Relaxed structures from a DFT study of O on C's site at the C core of the basal 90° Shockley partial in SiC (P63mc)

They can include metastable forms and reference structures, such as a clean host or a free molecule. Learned potentials proposed many of the starting structures, and made any amorphous part.

The defect in the dipole's cell (C447OSi448, charge +2), relaxed in r2SCAN:
896
Lattice="19.5527 -20.1928 -1.5565 17.7566 20.1928 1.5522 0 0 12.3107" pbc="T T T"
C 8.888 -5.497 -0.064
C 17.575 -17.965 -0.014
Si 19.361 -17.341 -0.009
C 19.452 -15.449 -0.011
Si 15.936 -14.793 -0.011
Si 21.235 -14.822 -0.011
C 15.97 -12.903 -0.012
C 21.282 -12.922 -0.013
Si 14.205 -12.273 -0.012
Si 19.508 -12.286 -0.012
Si 24.848 -12.311 -0.02
C 14.204 -10.398 -0.013
C 19.52 -10.395 -0.012
C 24.866 -10.404 -0.014
Si 12.429 -9.787 -0.014
Si 17.741 -9.764 -0.011
Si 23.082 -9.756 -0.012
Si 28.433 -9.763 -0.015
C 12.411 -7.91 -0.02
C 17.721 -7.871 -0.011
C 23.077 -7.848 -0.009
C 28.442 -7.837 -0.009
Si 8.883 -7.352 -0.036
Si 14.172 -7.281 -0.013
Si 19.491 -7.241 -0.009
Si 24.858 -7.2 -0.008
Si 30.234 -7.207 -0.016
C 14.13 -5.4 -0.01
C 19.437 -5.351 -0.008
C 24.83 -5.289 -0.003
C 30.259 -5.292 -0.02
Si 10.64 -4.878 -0.022
Si 5.4 -4.821 -0.02
Si 15.878 -4.75 -0.007
Si 21.204 -4.707 -0.009
Si 32.079 -4.69 -0.011
Si 26.619 -4.62 0.031
C 10.641 -3.033 -0.015
C 5.478 -2.932 -0.015
C 15.777 -2.855 0
C 21.089 -2.812 -0.011
C 32.161 -2.785 -0.016
Si 13.998 -2.259 0.002
Si 3.774 -2.247 0.012
Si 19.272 -2.199 -0.005
Si 24.644 -2.117 0.012
Si 30.372 -2.108 -0.029
C 13.798 -0.364 0.026
C 19.062 -0.312 -0.002
C 36.005 -0.304 -0.006
C 26.564 -2.687 0.091
C 4.038 -0.35 0.072
Si 5.898 0.222 0.134
Si 12.019 0.214 0.064
Si 27.171 0.538 0.37
Si 9.405 0.201 1.188
C 8.066 -3.02 1.359
Si 25.081 0.535 1.404
C 8.976 2.09 1.352
C 20.226 -17.981 1.532
Si 22.027 -17.362 1.537
C 22.117 -15.467 1.528
C 16.804 -15.431 1.527
Si 18.579 -14.806 1.527
Si 23.911 -14.849 1.523
C 13.326 -12.879 1.528
C 18.622 -12.911 1.526
C 23.954 -12.942 1.521
Si 16.854 -12.279 1.526
Si 22.174 -12.294 1.525
C 11.549 -10.405 1.526
C 16.86 -10.396 1.526
C 22.191 -10.396 1.527
C 27.539 -10.416 1.522
Si 9.774 -9.805 1.523
Si 15.084 -9.774 1.526
Si 20.407 -9.761 1.528
Si 25.759 -9.756 1.525
C 9.764 -7.936 1.51
C 15.063 -7.889 1.525
C 20.392 -7.862 1.529
C 25.762 -7.837 1.53
Si 11.529 -7.32 1.524
Si 16.825 -7.256 1.528
Si 22.167 -7.226 1.53
Si 27.548 -7.19 1.535
C 6.255 -5.454 1.515
C 11.506 -5.452 1.525
C 16.773 -5.369 1.531
C 22.12 -5.332 1.531
C 27.557 -5.272 1.547
Si 8.026 -4.877 1.455
Si 13.243 -4.786 1.528
Si 18.53 -4.727 1.532
Si 23.893 -4.677 1.534
Si 29.383 -4.657 1.533
C 2.881 -2.873 1.542
C 13.166 -2.889 1.538
C 18.415 -2.832 1.534
C 23.777 -2.783 1.536
C 29.453 -2.761 1.533
Si 6.362 -2.364 1.527
Si 11.397 -2.308 1.523
Si 16.617 -2.219 1.542
Si 21.942 -2.176 1.533
Si 33.112 -2.174 1.527
C 21.696 -0.293 1.531
C 33.356 -0.281 1.501
Si 19.902 0.328 1.541
Si 35.154 0.336 1.524
Si 29.924 0.395 1.524
C 19.732 2.221 1.544
Si 10.761 2.772 1.522
Si 21.478 2.866 1.541
Si 31.855 2.895 1.544
C 5.245 4.691 1.533
C 10.695 4.659 1.533
C 16.081 4.715 1.547
C 21.402 4.75 1.546
C 31.92 4.782 1.543
Si 7.044 5.304 1.514
Si 12.485 5.326 1.547
Si 17.855 5.36 1.545
Si 28.427 5.46 1.548
C 7.079 7.218 1.523
C 12.448 7.227 1.541
C 17.804 7.253 1.544
C 23.122 7.285 1.547
C 28.427 7.326 1.542
Si 10.659 7.856 1.541
Si 16.024 7.876 1.546
Si 21.347 7.889 1.545
Si 26.653 7.918 1.548
C 10.659 9.767 1.541
C 16.01 9.767 1.545
C 21.331 9.767 1.543
C 26.645 9.781 1.538
Si 14.234 10.406 1.546
Si 19.561 10.397 1.544
Si 24.869 10.384 1.54
C 14.251 12.309 1.547
C 19.571 12.287 1.544
C 24.866 12.255 1.534
Si 16.04 12.931 1.547
Si 21.345 12.896 1.542
C 16.093 14.823 1.549
C 21.384 14.779 1.543
Si 17.887 15.448 1.549
Si 27.661 -2.094 1.608
C 11.153 -0.404 1.578
C 1.336 -0.318 1.551
C 16.398 -0.33 1.559
Si 3.135 0.298 1.57
Si 14.587 0.28 1.587
C 3.342 2.191 1.55
C 14.409 2.177 1.567
C 30.082 2.289 1.558
C 24.913 2.387 1.552
Si 5.154 2.796 1.553
Si 16.184 2.826 1.554
Si 26.665 2.992 1.602
C 26.667 4.849 1.573
Si 23.153 5.405 1.551
C 17.999 17.345 1.555
Si 16.249 17.993 1.552
C 28.155 -0.241 1.738
C 6.737 -0.523 1.754
C 8.273 -0.519 2.459
Si 8.805 -2.357 2.903
Si 8.882 -7.338 3.044
C 8.877 -5.472 3.018
Si 10.617 -4.828 3.047
Si 24.685 -2.121 3.045
C 24.413 -0.238 3.001
C 30.817 -0.25 3.015
Si 22.56 0.359 3.049
Si 7.922 2.727 2.979
C 7.955 4.639 3.024
C 17.57 -17.964 3.065
Si 19.357 -17.34 3.068
C 19.45 -15.448 3.066
Si 15.947 -14.78 3.066
Si 21.234 -14.821 3.065
C 15.976 -12.895 3.067
C 21.282 -12.921 3.064
Si 14.207 -12.274 3.068
Si 19.508 -12.286 3.066
Si 24.852 -12.311 3.058
C 14.206 -10.4 3.066
C 19.52 -10.395 3.067
C 24.867 -10.403 3.064
Si 12.432 -9.791 3.063
Si 17.741 -9.766 3.067
Si 23.083 -9.757 3.066
Si 28.432 -9.763 3.066
C 12.417 -7.919 3.058
C 17.72 -7.873 3.067
C 23.077 -7.848 3.068
C 28.441 -7.837 3.075
Si 14.174 -7.282 3.062
Si 19.489 -7.242 3.068
Si 24.858 -7.201 3.069
Si 30.233 -7.207 3.076
C 14.132 -5.401 3.063
C 19.435 -5.352 3.071
C 24.832 -5.293 3.069
C 30.261 -5.293 3.084
Si 5.404 -4.821 3.064
Si 15.876 -4.747 3.07
Si 21.201 -4.709 3.07
Si 32.085 -4.698 3.075
Si 26.622 -4.623 3.076
C 5.49 -2.94 3.072
C 10.573 -2.925 3.052
C 15.77 -2.85 3.077
C 21.082 -2.817 3.071
C 32.18 -2.804 3.079
C 26.572 -2.691 3.079
Si 3.776 -2.252 3.08
Si 13.982 -2.249 3.085
Si 19.268 -2.2 3.074
Si 30.41 -2.112 3.07
C 3.966 -0.351 3.108
C 13.697 -0.362 3.138
C 19.05 -0.315 3.073
C 35.995 -0.302 3.075
Si 5.754 0.235 3.145
Si 0.493 0.32 3.093
Si 17.257 0.31 3.088
Si 32.559 0.361 3.052
C 6.063 2.129 3.063
C 11.66 2.123 3.084
C 17.081 2.204 3.088
C 22.359 2.246 3.082
C 32.708 2.256 3.076
C 27.527 2.378 3.148
Si 13.463 2.787 3.095
Si 18.839 2.845 3.082
Si 24.076 2.93 3.102
Si 34.48 2.872 3.076
Si 29.277 3 3.093
C 13.384 4.682 3.082
C 18.749 4.731 3.083
C 24.034 4.802 3.101
C 29.3 4.853 3.083
Si 9.761 5.285 3.071
Si 15.17 5.34 3.085
Si 20.51 5.376 3.084
Si 25.786 5.447 3.107
Si 31.07 5.438 3.081
C 9.761 7.204 3.076
C 15.127 7.24 3.082
C 20.468 7.264 3.083
C 25.772 7.314 3.091
Si 7.978 7.862 3.071
Si 13.341 7.866 3.085
Si 18.691 7.881 3.083
Si 23.998 7.905 3.086
Si 29.311 7.921 3.082
C 13.334 9.766 3.084
C 18.674 9.766 3.083
C 23.985 9.773 3.08
Si 11.555 10.42 3.082
Si 16.902 10.402 3.084
Si 22.213 10.391 3.081
C 11.568 12.34 3.085
C 16.918 12.298 3.085
C 22.217 12.272 3.08
Si 18.699 12.918 3.084
Si 23.99 12.867 3.073
Si 13.366 12.952 3.085
C 13.409 14.85 3.086
C 18.75 14.807 3.087
Si 20.532 15.424 3.085
Si 15.218 15.467 3.087
C 15.324 17.365 3.089
Si 18.901 17.976 3.095
Si 11.823 0.221 3.185
Si 27.875 0.565 3.443
Si 8.332 0.21 4.291
C 8.055 -3.001 4.493
Si 29.968 0.541 4.473
C 8.796 2.08 4.502
C 20.223 -17.979 4.604
Si 22.021 -17.359 4.605
C 22.116 -15.465 4.602
C 16.802 -15.433 4.605
Si 18.579 -14.808 4.606
Si 23.911 -14.847 4.595
C 13.323 -12.886 4.606
C 18.622 -12.912 4.605
C 23.954 -12.942 4.598
Si 16.854 -12.279 4.606
Si 22.174 -12.294 4.602
C 11.55 -10.405 4.602
C 16.859 -10.395 4.606
C 22.191 -10.396 4.604
C 27.538 -10.419 4.602
Si 9.774 -9.806 4.598
Si 15.084 -9.772 4.604
Si 20.408 -9.76 4.605
Si 25.759 -9.756 4.604
C 9.765 -7.939 4.583
C 15.062 -7.887 4.603
C 20.393 -7.861 4.607
C 25.761 -7.835 4.608
Si 11.528 -7.32 4.588
Si 16.824 -7.255 4.606
Si 22.17 -7.224 4.607
Si 27.543 -7.181 4.614
C 6.256 -5.459 4.596
C 11.506 -5.45 4.581
C 16.771 -5.369 4.609
C 22.126 -5.327 4.609
C 27.534 -5.248 4.626
Si 8.018 -4.868 4.554
Si 13.249 -4.797 4.603
Si 18.528 -4.727 4.61
Si 23.904 -4.67 4.607
Si 29.338 -4.606 4.609
C 2.886 -2.866 4.62
C 13.181 -2.913 4.612
C 18.412 -2.833 4.613
C 23.811 -2.768 4.599
C 29.336 -2.633 4.605
Si 11.416 -2.362 4.625
Si 6.37 -2.303 4.606
Si 16.615 -2.218 4.617
Si 21.954 -2.174 4.603
Si 33.123 -2.174 4.609
C 1.353 -0.318 4.64
C 16.406 -0.329 4.623
C 21.697 -0.294 4.58
C 33.356 -0.283 4.607
Si 14.601 0.286 4.64
Si 19.9 0.327 4.602
Si 35.151 0.337 4.616
Si 25.122 0.386 4.6
C 3.362 2.187 4.633
C 14.399 2.181 4.626
C 19.728 2.22 4.618
C 24.961 2.285 4.633
C 30.14 2.391 4.621
Si 10.685 2.69 4.601
Si 5.189 2.783 4.626
Si 16.171 2.826 4.622
Si 21.471 2.866 4.618
Si 31.889 2.938 4.617
C 10.658 4.619 4.612
C 5.254 4.684 4.615
C 16.078 4.714 4.621
C 21.399 4.752 4.621
C 26.665 4.835 4.649
C 31.94 4.81 4.618
Si 7.056 5.297 4.59
Si 12.46 5.302 4.618
Si 17.851 5.359 4.621
Si 23.147 5.418 4.627
Si 28.427 5.45 4.631
C 7.081 7.216 4.606
C 12.439 7.215 4.619
C 17.804 7.252 4.621
C 23.118 7.293 4.624
C 28.427 7.319 4.623
Si 10.657 7.857 4.616
Si 16.022 7.874 4.621
Si 21.345 7.892 4.622
Si 26.654 7.917 4.626
C 10.658 9.769 4.62
C 16.009 9.766 4.622
C 21.329 9.769 4.62
C 26.645 9.779 4.616
Si 14.233 10.407 4.622
Si 19.56 10.398 4.621
Si 24.87 10.386 4.617
C 14.25 12.311 4.623
C 19.571 12.287 4.622
C 24.867 12.259 4.611
Si 16.04 12.931 4.624
Si 21.345 12.896 4.62
C 16.092 14.825 4.625
C 21.386 14.779 4.621
Si 17.887 15.45 4.626
C 17.998 17.349 4.632
Si 16.246 17.994 4.63
Si 27.38 -2.066 4.674
C 6.59 -0.403 4.683
Si 3.167 0.295 4.664
Si 26.671 2.974 4.676
C 11.022 -0.528 4.837
C 26.895 -0.234 4.799
C 9.479 -0.548 5.516
Si 8.972 -2.388 5.967
C 17.575 -17.965 6.141
Si 19.361 -17.342 6.144
C 19.452 -15.449 6.144
Si 15.936 -14.793 6.144
Si 21.235 -14.822 6.142
C 15.97 -12.903 6.144
C 21.282 -12.922 6.142
Si 14.205 -12.273 6.143
Si 19.508 -12.286 6.143
Si 24.85 -12.314 6.138
C 14.204 -10.398 6.142
C 19.52 -10.395 6.144
C 24.867 -10.406 6.142
Si 12.429 -9.788 6.141
Si 17.741 -9.764 6.144
Si 23.083 -9.758 6.143
Si 28.433 -9.763 6.141
C 12.411 -7.911 6.136
C 17.721 -7.871 6.145
C 23.077 -7.848 6.146
C 28.442 -7.838 6.147
Si 8.882 -7.351 6.119
Si 14.171 -7.281 6.143
Si 19.49 -7.241 6.146
Si 24.858 -7.2 6.147
Si 30.233 -7.207 6.139
C 8.888 -5.497 6.091
C 14.129 -5.401 6.146
C 19.437 -5.351 6.147
C 30.259 -5.292 6.135
Si 10.644 -4.885 6.135
Si 5.404 -4.816 6.132
Si 15.876 -4.749 6.148
Si 21.203 -4.707 6.146
Si 32.079 -4.69 6.144
C 10.651 -3.049 6.146
C 5.485 -2.925 6.134
C 21.088 -2.812 6.144
C 32.161 -2.785 6.139
Si 19.27 -2.199 6.149
Si 30.372 -2.108 6.127
C 24.236 -0.263 6.104
C 36.005 -0.304 6.148
C 30.639 -0.217 6.079
Si 22.495 0.35 6.129
Si 32.492 0.371 6.124
Si 7.938 2.725 6.091
C 7.96 4.638 6.13
Si 9.761 5.287 6.142
Si 7.979 7.859 6.149
C 24.83 -5.29 6.152
Si 26.619 -4.62 6.187
C 15.774 -2.854 6.156
C 26.564 -2.687 6.247
Si 13.992 -2.256 6.158
Si 3.78 -2.243 6.163
Si 24.644 -2.117 6.167
C 13.785 -0.363 6.184
C 4.047 -0.347 6.224
C 19.059 -0.312 6.152
Si 11.995 0.229 6.226
Si 0.487 0.322 6.164
Si 17.25 0.31 6.164
C 6.092 2.138 6.183
C 11.684 2.124 6.152
C 17.076 2.204 6.16
C 22.351 2.246 6.152
C 32.696 2.257 6.155
C 27.516 2.354 6.227
Si 13.472 2.799 6.152
Si 18.838 2.842 6.158
Si 24.071 2.935 6.155
Si 29.268 2.948 6.176
Si 34.476 2.869 6.157
C 13.388 4.689 6.157
C 18.748 4.729 6.159
C 24.032 4.804 6.159
C 29.294 4.822 6.169
Si 15.172 5.343 6.156
Si 20.51 5.374 6.16
Si 25.786 5.444 6.181
Si 31.063 5.427 6.159
C 9.762 7.206 6.154
C 15.128 7.241 6.159
C 20.467 7.263 6.161
C 25.772 7.313 6.167
Si 13.342 7.864 6.155
Si 18.69 7.881 6.16
Si 23.998 7.905 6.163
Si 29.311 7.923 6.159
C 13.335 9.764 6.159
C 18.674 9.766 6.16
C 23.985 9.773 6.157
Si 11.557 10.414 6.16
Si 16.902 10.402 6.16
Si 22.213 10.391 6.158
C 11.574 12.328 6.164
C 16.918 12.298 6.162
C 22.217 12.272 6.157
Si 13.368 12.949 6.164
Si 18.699 12.919 6.161
Si 23.991 12.865 6.152
C 13.415 14.846 6.168
C 18.75 14.809 6.164
Si 20.534 15.427 6.162
Si 15.221 15.466 6.166
C 15.33 17.363 6.169
Si 18.905 17.978 6.174
Si 5.915 0.239 6.269
Si 27.171 0.538 6.526
Si 9.409 0.198 7.356
C 8.067 -3.018 7.517
Si 8.026 -4.878 7.611
Si 25.081 0.535 7.559
C 8.961 2.088 7.616
C 20.223 -17.982 7.687
Si 22.022 -17.363 7.688
C 22.114 -15.469 7.683
C 16.804 -15.431 7.682
Si 23.906 -14.85 7.675
Si 18.579 -14.807 7.682
C 13.326 -12.879 7.683
C 18.622 -12.912 7.682
C 23.951 -12.944 7.677
Si 16.854 -12.28 7.681
Si 22.173 -12.294 7.68
C 11.55 -10.405 7.681
C 16.86 -10.396 7.682
C 22.191 -10.397 7.682
C 27.541 -10.419 7.679
Si 9.773 -9.805 7.678
Si 15.084 -9.774 7.682
Si 20.407 -9.761 7.683
Si 25.759 -9.757 7.681
C 9.764 -7.937 7.666
C 15.063 -7.889 7.68
C 20.392 -7.863 7.684
C 25.763 -7.838 7.685
Si 11.53 -7.323 7.68
Si 16.825 -7.256 7.684
Si 22.168 -7.227 7.685
Si 27.548 -7.19 7.69
C 6.255 -5.453 7.669
C 11.508 -5.457 7.684
C 16.773 -5.369 7.686
C 22.12 -5.333 7.686
C 27.557 -5.272 7.702
Si 13.243 -4.787 7.684
Si 18.529 -4.727 7.687
Si 23.893 -4.678 7.689
Si 29.383 -4.657 7.688
C 2.88 -2.873 7.693
C 13.167 -2.891 7.698
C 18.415 -2.832 7.689
C 23.777 -2.784 7.691
C 29.453 -2.761 7.689
Si 6.36 -2.365 7.678
Si 11.398 -2.312 7.681
Si 16.616 -2.219 7.696
Si 21.942 -2.176 7.688
Si 33.112 -2.174 7.682
C 1.333 -0.319 7.703
C 16.398 -0.33 7.713
C 21.696 -0.293 7.686
C 33.356 -0.281 7.656
Si 3.13 0.298 7.715
Si 14.585 0.28 7.734
Si 19.901 0.328 7.695
Si 35.154 0.336 7.678
Si 29.924 0.395 7.68
C 3.336 2.19 7.701
C 14.399 2.177 7.696
C 19.732 2.221 7.696
C 30.082 2.289 7.714
C 24.913 2.387 7.707
Si 5.146 2.795 7.683
Si 10.751 2.772 7.671
Si 16.179 2.826 7.697
Si 21.478 2.866 7.695
Si 31.855 2.895 7.699
C 5.244 4.69 7.692
C 10.695 4.659 7.689
C 16.079 4.714 7.696
C 21.402 4.75 7.7
C 26.667 4.849 7.729
C 31.92 4.782 7.698
Si 7.049 5.293 7.665
Si 12.483 5.325 7.691
Si 17.853 5.359 7.697
Si 23.153 5.405 7.706
Si 28.428 5.46 7.703
C 7.082 7.21 7.69
C 12.448 7.226 7.698
C 17.804 7.252 7.698
C 23.122 7.285 7.702
C 28.427 7.326 7.698
Si 10.658 7.854 7.693
Si 16.023 7.876 7.696
Si 21.347 7.889 7.699
Si 26.653 7.918 7.703
C 10.658 9.765 7.699
C 16.01 9.766 7.699
C 21.331 9.767 7.697
C 26.645 9.781 7.693
Si 14.234 10.406 7.698
Si 19.561 10.397 7.698
Si 24.869 10.384 7.695
C 14.251 12.308 7.702
C 19.572 12.288 7.699
C 24.866 12.254 7.69
Si 16.04 12.931 7.702
Si 21.346 12.897 7.697
C 16.093 14.823 7.704
C 21.387 14.781 7.697
Si 17.887 15.448 7.704
C 17.999 17.345 7.709
Si 16.249 17.994 7.706
Si 27.661 -2.094 7.763
C 11.155 -0.409 7.754
Si 26.665 2.992 7.757
C 6.726 -0.523 7.91
C 28.155 -0.241 7.893
C 8.246 -0.513 8.619
Si 8.804 -2.376 9.062
Si 7.839 2.693 9.089
C 17.57 -17.965 9.221
Si 19.357 -17.341 9.224
C 19.449 -15.449 9.222
Si 15.947 -14.78 9.222
Si 21.232 -14.821 9.221
C 15.976 -12.895 9.222
C 21.28 -12.922 9.219
Si 14.208 -12.275 9.223
Si 19.507 -12.287 9.221
Si 24.848 -12.313 9.213
C 14.206 -10.4 9.221
C 19.52 -10.396 9.222
C 24.868 -10.406 9.219
Si 12.432 -9.792 9.219
Si 17.74 -9.766 9.222
Si 23.082 -9.757 9.221
Si 28.433 -9.762 9.22
C 12.417 -7.92 9.215
C 17.72 -7.873 9.223
C 23.077 -7.849 9.223
C 28.442 -7.837 9.23
Si 8.882 -7.34 9.2
Si 14.174 -7.282 9.218
Si 19.49 -7.242 9.223
Si 24.858 -7.202 9.224
Si 30.234 -7.207 9.231
C 8.876 -5.472 9.175
C 14.133 -5.401 9.219
C 19.436 -5.352 9.226
C 24.832 -5.293 9.225
C 30.261 -5.292 9.24
Si 5.401 -4.827 9.217
Si 10.618 -4.833 9.204
Si 15.877 -4.747 9.226
Si 21.201 -4.709 9.225
Si 32.085 -4.697 9.23
Si 26.622 -4.623 9.231
C 5.483 -2.945 9.222
C 10.572 -2.929 9.212
C 15.773 -2.851 9.233
C 21.082 -2.817 9.226
C 32.18 -2.804 9.234
C 26.572 -2.691 9.234
Si 3.767 -2.258 9.232
Si 13.987 -2.251 9.24
Si 19.269 -2.201 9.229
Si 24.685 -2.121 9.2
Si 30.41 -2.112 9.225
C 19.052 -0.315 9.228
C 35.994 -0.303 9.23
C 24.412 -0.238 9.156
C 30.817 -0.25 9.17
Si 0.491 0.319 9.247
Si 17.26 0.31 9.239
Si 22.559 0.359 9.204
Si 32.559 0.361 9.207
C 6.027 2.118 9.211
C 11.692 2.123 9.239
C 17.083 2.205 9.235
C 22.359 2.247 9.236
C 32.708 2.255 9.231
Si 13.531 2.796 9.233
Si 18.841 2.845 9.233
Si 34.48 2.872 9.231
Si 29.277 3 9.248
C 7.962 4.587 9.211
C 13.399 4.687 9.235
C 18.75 4.732 9.236
C 29.301 4.853 9.238
Si 9.763 5.273 9.208
Si 15.188 5.347 9.235
Si 20.511 5.376 9.237
Si 31.07 5.438 9.237
C 9.758 7.19 9.235
C 15.131 7.243 9.238
C 20.468 7.264 9.238
C 25.772 7.314 9.246
Si 7.977 7.86 9.228
Si 13.347 7.872 9.231
Si 18.691 7.882 9.237
Si 23.998 7.905 9.241
Si 29.311 7.921 9.237
C 13.335 9.769 9.239
C 18.674 9.767 9.237
C 23.985 9.773 9.235
Si 11.555 10.419 9.237
Si 16.903 10.402 9.237
Si 22.213 10.391 9.236
C 11.568 12.339 9.241
C 16.918 12.298 9.24
C 22.217 12.272 9.235
Si 18.699 12.918 9.239
Si 23.99 12.867 9.228
Si 13.366 12.952 9.24
C 13.409 14.85 9.241
C 18.75 14.807 9.241
Si 20.532 15.423 9.238
Si 15.218 15.467 9.242
C 15.324 17.365 9.243
Si 18.9 17.976 9.248
C 3.946 -0.357 9.261
C 13.709 -0.361 9.296
Si 5.718 0.222 9.287
Si 11.845 0.205 9.347
C 27.527 2.378 9.304
Si 24.076 2.93 9.257
C 24.034 4.802 9.256
Si 25.786 5.447 9.262
Si 27.875 0.565 9.598
Si 8.24 0.104 10.427
Si 29.968 0.541 10.628
O 8.426 1.984 10.636
C 9.765 -7.939 10.739
Si 11.528 -7.32 10.745
C 11.505 -5.448 10.738
Si 8.016 -4.873 10.712
C 8.045 -3 10.651
C 21.697 -0.294 10.735
Si 7.044 5.292 10.743
C 20.223 -17.98 10.762
Si 22.02 -17.359 10.767
C 22.114 -15.466 10.758
C 16.802 -15.434 10.761
Si 18.578 -14.808 10.762
Si 23.905 -14.848 10.753
C 13.323 -12.886 10.762
C 18.622 -12.912 10.761
C 23.951 -12.942 10.752
Si 16.854 -12.279 10.762
Si 22.172 -12.294 10.757
C 11.55 -10.405 10.758
C 16.859 -10.395 10.762
C 22.191 -10.396 10.76
C 27.539 -10.418 10.755
Si 9.774 -9.806 10.753
Si 15.084 -9.773 10.76
Si 20.407 -9.76 10.761
Si 25.759 -9.756 10.758
C 15.062 -7.887 10.759
C 20.393 -7.861 10.762
C 25.761 -7.835 10.763
Si 16.825 -7.256 10.761
Si 22.17 -7.224 10.762
Si 27.543 -7.18 10.769
C 6.253 -5.46 10.751
C 16.773 -5.369 10.764
C 22.126 -5.327 10.764
C 27.534 -5.248 10.781
Si 13.249 -4.797 10.758
Si 18.529 -4.727 10.765
Si 23.904 -4.67 10.762
Si 29.338 -4.606 10.765
C 2.882 -2.868 10.776
C 13.18 -2.91 10.768
C 18.415 -2.833 10.768
C 23.811 -2.768 10.754
C 29.336 -2.633 10.761
Si 11.416 -2.359 10.777
Si 6.346 -2.329 10.762
Si 16.62 -2.22 10.772
Si 21.954 -2.174 10.758
Si 33.123 -2.175 10.764
Si 27.38 -2.066 10.829
C 6.54 -0.427 10.842
C 1.348 -0.32 10.796
C 16.416 -0.33 10.779
C 33.357 -0.283 10.762
Si 3.157 0.292 10.822
Si 14.618 0.282 10.795
Si 19.9 0.327 10.757
Si 35.152 0.337 10.772
Si 25.121 0.386 10.755
C 3.352 2.184 10.788
C 14.426 2.183 10.781
C 19.727 2.22 10.772
C 24.96 2.285 10.788
C 30.14 2.391 10.777
Si 5.164 2.784 10.778
Si 16.196 2.83 10.777
Si 11.125 2.862 10.787
Si 21.471 2.866 10.773
Si 31.889 2.938 10.773
Si 26.671 2.974 10.831
C 10.68 4.637 10.773
C 5.247 4.681 10.77
C 16.087 4.718 10.776
C 21.399 4.752 10.776
C 26.665 4.835 10.804
C 31.94 4.81 10.774
Si 12.525 5.341 10.775
Si 17.859 5.362 10.776
Si 23.147 5.418 10.783
Si 28.427 5.449 10.786
C 7.08 7.208 10.76
C 12.446 7.229 10.775
C 17.807 7.254 10.776
C 23.118 7.293 10.779
C 28.427 7.319 10.778
Si 10.653 7.855 10.771
Si 16.026 7.879 10.776
Si 21.345 7.892 10.777
Si 26.654 7.916 10.782
C 10.659 9.765 10.775
C 16.01 9.768 10.776
C 21.329 9.769 10.775
C 26.645 9.779 10.771
Si 14.235 10.409 10.777
Si 19.56 10.397 10.776
Si 24.87 10.386 10.772
C 14.251 12.311 10.779
C 19.57 12.287 10.777
C 24.867 12.259 10.767
Si 16.04 12.932 10.779
Si 21.344 12.895 10.775
C 16.092 14.825 10.78
C 21.383 14.777 10.776
Si 17.887 15.449 10.781
C 17.998 17.348 10.786
Si 16.246 17.994 10.784
C 11.029 -0.512 10.979
C 26.895 -0.234 10.954
C 9.485 -0.488 11.625
Si 8.96 -2.382 12.123
C 30.639 -0.217 12.235
C 24.236 -0.263 12.259
Si 0.487 0.321 12.323
Si 17.255 0.31 12.323
Si 22.494 0.35 12.285
Si 32.492 0.371 12.28
C 6.073 2.128 12.336
C 11.754 2.13 12.326
C 17.081 2.205 12.321
C 22.35 2.246 12.308
C 32.696 2.257 12.31
Si 7.862 2.726 12.298
Si 13.556 2.81 12.332
Si 18.842 2.843 12.316
Si 24.07 2.935 12.31
Si 29.268 2.948 12.331
Si 34.476 2.869 12.313
C 7.963 4.612 12.259
C 13.409 4.696 12.317
C 18.75 4.73 12.316
C 24.031 4.804 12.314
C 29.294 4.822 12.324
Si 9.764 5.285 12.32
Si 15.193 5.352 12.318
Si 20.512 5.375 12.317
Si 25.786 5.444 12.336
Si 31.063 5.427 12.315
C 9.759 7.198 12.308
C 15.133 7.246 12.315
C 20.468 7.264 12.316
C 25.772 7.313 12.322
Si 7.976 7.862 12.301
Si 13.348 7.872 12.32
Si 18.691 7.881 12.316
Si 23.997 7.905 12.318
Si 29.311 7.923 12.315
C 13.337 9.767 12.315
C 18.674 9.767 12.316
C 23.985 9.773 12.312
Si 11.557 10.415 12.315
Si 16.902 10.402 12.317
Si 22.213 10.39 12.314
C 11.574 12.328 12.318
C 16.918 12.298 12.318
C 22.216 12.271 12.313
Si 13.369 12.949 12.32
Si 18.698 12.918 12.317
Si 23.99 12.863 12.307
C 13.415 14.846 12.323
C 18.749 14.808 12.319
Si 20.532 15.425 12.318
Si 15.221 15.466 12.321
C 15.331 17.363 12.324
Si 18.902 17.976 12.329
C 27.515 2.354 12.382
